Relaxed structures from a DFT study of C on O's site in MgO (Fm-3m)

They can include metastable forms, forms that only their symmetry keeps from distorting, and reference structures, such as a clean host or a free molecule. Many lattices were held, and may come from another functional. Learned potentials proposed many of the starting structures, and made any amorphous part.

A supercell with the defect (1 C, 80 Mg and 79 O atoms, charge +4), relaxed in r2SCAN:
160
Lattice="4.2038 8.4076 -8.4076 8.4076 8.4076 4.2038 8.4076 -8.4076 4.2038" pbc="T T T"
O 6.543 10.304 -6.514
Mg 4.163 6.26 -6.309
O 6.312 6.299 -6.34
Mg 6.124 8.22 -6.085
Mg 8.61 10.715 -6.106
O 10.459 8.423 -4.251
O 8.386 2.104 -4.191
Mg 10.458 2.115 -4.214
O 12.608 2.071 -4.199
O 2.11 4.203 -4.203
Mg 4.203 4.201 -4.214
O 6.295 4.196 -4.191
Mg 8.394 4.19 -4.195
O 10.495 4.212 -4.21
Mg 12.559 4.264 -4.209
O 4.219 6.308 -4.209
O 8.381 6.349 -4.249
Mg 10.488 6.321 -4.216
O 6.311 8.411 -4.168
O 8.406 10.514 -4.171
Mg 10.557 10.515 -4.158
O 10.512 12.618 -4.21
Mg 6.301 6.255 -4.143
Mg 8.399 8.42 -4.089
Mg 4.195 2.093 -2.205
O 8.402 0.003 -2.097
Mg 10.469 -0.008 -2.095
O 12.612 0.005 -2.141
O 2.111 2.069 -2.102
Mg 8.41 2.106 -2.103
O 10.495 2.101 -2.113
Mg 12.507 2.094 -2.116
O 4.187 4.159 -2.052
Mg 6.296 4.189 -2.079
O 8.393 4.205 -2.098
Mg 10.493 4.209 -2.11
O 12.656 4.16 -2.129
Mg 14.724 4.327 -2.108
O 6.302 6.292 -2.083
Mg 8.404 6.297 -2.087
O 10.503 6.299 -2.123
Mg 12.603 6.321 -2.117
O 14.709 6.332 -2.106
Mg 16.821 6.35 -2.09
O 8.402 8.405 -2.083
Mg 10.511 8.404 -2.109
O 12.6 8.406 -2.121
Mg 14.713 8.417 -2.109
O 16.811 8.414 -2.097
Mg 8.415 10.522 -2.067
O 10.509 10.511 -2.106
Mg 12.618 10.503 -2.107
O 14.708 10.501 -2.098
Mg 16.805 10.498 -2.102
Mg 10.507 12.612 -2.099
O 12.613 12.61 -2.111
Mg 14.703 12.559 -2.09
O 16.805 12.592 -2.102
O 6.254 2.085 -2.047
Mg 4.422 -0.187 -0.182
Mg 1.918 2.328 -0.182
O 12.664 2.084 -0.055
Mg 12.623 8.397 -0.051
Mg 6.358 -2.148 0.001
O 8.415 -2.104 0.007
Mg 10.512 -2.099 -0.005
O 6.338 0.005 0.01
Mg 8.446 -0.007 -0.003
O 10.522 0.002 -0.01
Mg 6.425 2.101 0.018
O 8.433 2.106 0.003
Mg 10.51 2.103 -0.003
O 6.268 4.165 0.023
Mg 8.427 4.211 0.001
O 10.527 4.205 -0.009
Mg 12.623 4.189 -0.022
O 14.725 4.165 -0.042
Mg 4.203 4.327 0.016
Mg 6.316 6.32 0.011
O 8.416 6.304 0.014
Mg 10.513 6.288 -0.035
O 12.611 6.296 -0.016
Mg 14.71 6.319 -0.003
O 16.802 6.312 0.008
Mg 18.891 6.302 0.002
Mg 8.399 8.404 -0.017
O 10.512 8.401 -0.043
O 14.701 8.411 0.005
Mg 16.801 8.413 -0.004
O 18.875 8.409 0.001
Mg 20.839 8.403 -0.007
Mg 10.506 10.521 -0.041
O 12.605 10.504 -0.014
Mg 14.712 10.505 -0.01
Mg 12.571 -0.002 0.053
Mg 14.725 2.099 0.117
Mg 16.815 4.255 0.05
O 3.997 1.896 0.238
C 3.114 1.014 1.013
O 3.996 0.24 1.896
Mg 10.509 8.4 1.919
Mg 6.3 -4.217 2.102
O 8.412 -4.206 2.115
Mg 10.511 -4.147 2.058
Mg 4.192 -2.214 2.095
O 6.256 -2.056 2.085
Mg 8.422 -2.095 2.1
O 10.521 -2.095 2.097
Mg 12.612 -2.087 2.111
Mg 6.422 0.014 2.099
O 8.431 0.004 2.098
Mg 10.517 0.005 2.107
O 12.617 0.004 2.106
Mg 14.703 -0.009 2.146
O 6.342 2.107 2.102
Mg 8.453 2.111 2.112
O 10.53 2.099 2.086
Mg 12.612 2.096 2.117
O 14.717 2.102 2.126
O 8.431 4.218 2.106
Mg 10.522 4.174 2.082
O 12.618 4.194 2.09
Mg 14.715 4.203 2.116
O 16.81 4.211 2.111
Mg 6.362 4.259 2.108
O 6.324 6.322 2.113
Mg 8.425 6.315 2.106
Mg 12.612 6.256 2.051
O 14.697 6.309 2.109
Mg 16.816 6.308 2.109
O 18.918 6.308 2.095
O 10.528 6.351 2.147
O 12.575 8.411 2.1
Mg 14.762 8.406 2.06
O 8.466 8.418 2.155
O 10.515 -4.163 4.209
O 8.391 -2.088 4.192
Mg 10.502 -2.055 4.194
O 12.616 -2.076 4.211
Mg 8.422 0.005 4.205
O 10.51 0.006 4.199
Mg 12.608 0.01 4.21
O 14.727 0 4.222
O 8.411 2.097 4.201
Mg 10.517 2.083 4.205
O 12.617 2.094 4.206
Mg 14.709 2.097 4.21
O 16.823 2.099 4.213
Mg 8.407 4.177 4.204
O 10.514 4.157 4.199
Mg 12.624 4.152 4.197
O 14.713 4.205 4.215
Mg 16.821 4.203 4.206
Mg 10.508 6.118 4.197
O 12.576 6.299 4.21
O 8.462 6.355 4.212
O 12.612 -4.164 6.307
Mg 14.685 0.004 6.296
O 14.713 2.096 6.314
Mg 16.773 2.102 6.266
